Relaxed point defects in TeW3Al2Li2O16 (P1)

Each is one defect in a periodic cell, named by the atoms that it adds and removes. Nearby atoms may have rearranged, and its site needn't be the most stable one. Unless it was free, the lattice is the bulk crystal's, which may come from another functional.

One O vacancy (Al10Li10O79Te5W15), relaxed in r2SCAN:
119
Lattice="5.8039 7.0902 -4.8923 8.7827 -7.0078 0.0036 10.3798 -13.9188 -9.705" pbc="T T T"
Te 24.178 -13.269 -14.546
O 19.542 -10.735 -13.173
O 16.969 -9.064 -13
O 14.926 -7.245 -12.957
O 21.539 -12.644 -12.848
Li 17.72 -11.081 -12.191
W 21.399 -10.974 -12.245
W 18.496 -14.495 -12.074
Al 22.009 -14.396 -12.135
W 16.99 -7.518 -12.097
O 20.159 -14.328 -11.48
O 18.672 -7.33 -11.514
O 20.676 -8.996 -11.394
O 15.643 -10.685 -11.292
O 13.392 -9.095 -11.337
O 14.119 -3.704 -11.324
O 17.822 -12.795 -11.209
O 16.343 -5.802 -11.204
O 13.094 -11.445 -10.708
O 20.337 -11.359 -10.747
O 13.706 -6.515 -10.568
O 17.509 -15.148 -10.515
O 15.235 -13.54 -10.539
O 16.004 -8.135 -10.514
O 19.565 -16.891 -10.385
O 18.049 -9.817 -10.39
Li 13.278 -13.243 -9.824
W 12.452 -9.757 -9.767
W 10.949 -2.673 -9.799
Al 17.752 -16.95 -9.655
Te 16.869 -13.353 -9.656
Al 16.233 -9.962 -9.685
Te 15.326 -6.336 -9.689
Li 11.771 -6.194 -9.746
Li 18.792 -6.115 -9.658
Al 14.718 -2.938 -9.731
O 13.838 -15.222 -9.006
O 16.666 -11.63 -8.971
O 15.13 -4.623 -8.998
O 18.169 -18.648 -8.944
O 15.993 -17.03 -8.906
O 14.52 -10.053 -8.893
O 12.455 -8.215 -8.853
O 12.981 -2.996 -8.942
O 11.002 -1.086 -8.937
O 9.817 -6.498 -8.762
O 11.361 -13.502 -8.704
O 17.092 -6.468 -8.749
O 12.283 -10.857 -8.269
O 10.723 -3.736 -8.305
O 16.33 -14.34 -8.077
O 9.652 -9.108 -8.148
O 16.92 -9.113 -8.13
O 14.864 -7.317 -8.104
O 12.702 -5.693 -7.987
O 14.303 -12.774 -7.833
Al 14.588 -14.598 -7.526
Li 16.168 -4.123 -7.376
W 12.552 -4.025 -7.367
Li 10.441 -11.149 -7.321
W 14.101 -11.062 -7.316
Al 13.169 -7.453 -7.276
Li 8.969 -4.188 -7.34
Al 11.71 -0.412 -7.276
W 9.66 -7.588 -7.152
W 8.156 -0.565 -7.226
O 9.83 -0.36 -6.681
O 11.353 -7.434 -6.613
O 13.376 -9.183 -6.487
O 14.058 -3.724 -6.451
O 11.828 -2.12 -6.496
O 15.612 -10.772 -6.384
O 9.055 -5.887 -6.369
O 7.491 1.157 -6.367
O 11.509 -4.465 -5.874
O 10.019 2.524 -5.904
O 13.071 -11.526 -5.817
O 8.759 -8.324 -5.689
O 13.672 -6.576 -5.709
O 12.157 0.471 -5.693
O 9.223 -2.87 -5.551
O 7.186 -1.178 -5.648
O 14.463 -1.168 -5.65
O 7.665 4.054 -5.621
O 10.75 -10 -5.539
W 9.335 4.166 -5.021
W 12.406 -9.806 -4.915
Li 11.745 -6.257 -4.908
W 10.894 -2.765 -4.925
Li 10.3 0.747 -4.908
Al 5.867 4.036 -4.86
Te 7.893 -6.298 -4.793
Al 7.437 -2.964 -4.808
Te 6.505 0.639 -4.828
O 12.943 -3.044 -4.064
O 6.305 2.354 -4.139
O 12.394 -8.259 -4.012
O 7.919 -4.571 -4.048
O 5.691 -3.049 -4.048
O 10.891 -1.217 -4.009
O 9.702 -6.544 -3.926
O 8.278 0.512 -3.902
O 12.228 -10.9 -3.424
O 10.706 -3.851 -3.429
O 9.613 -9.22 -3.271
O 8.104 -2.118 -3.267
O 6.035 -0.344 -3.251
O 7.593 -7.397 -3.087
O 5.463 -5.749 -3.149
O 3.903 1.261 -3.131
W 5.288 -4.08 -2.505
W 3.747 2.924 -2.501
W 9.565 -7.647 -2.41
Li 8.946 -4.192 -2.436
Al 4.339 -0.485 -2.42
O 2.468 -0.429 -1.839
O 4.508 -2.211 -1.657
O 6.765 -3.776 -1.55
O 9.002 -5.897 -1.444
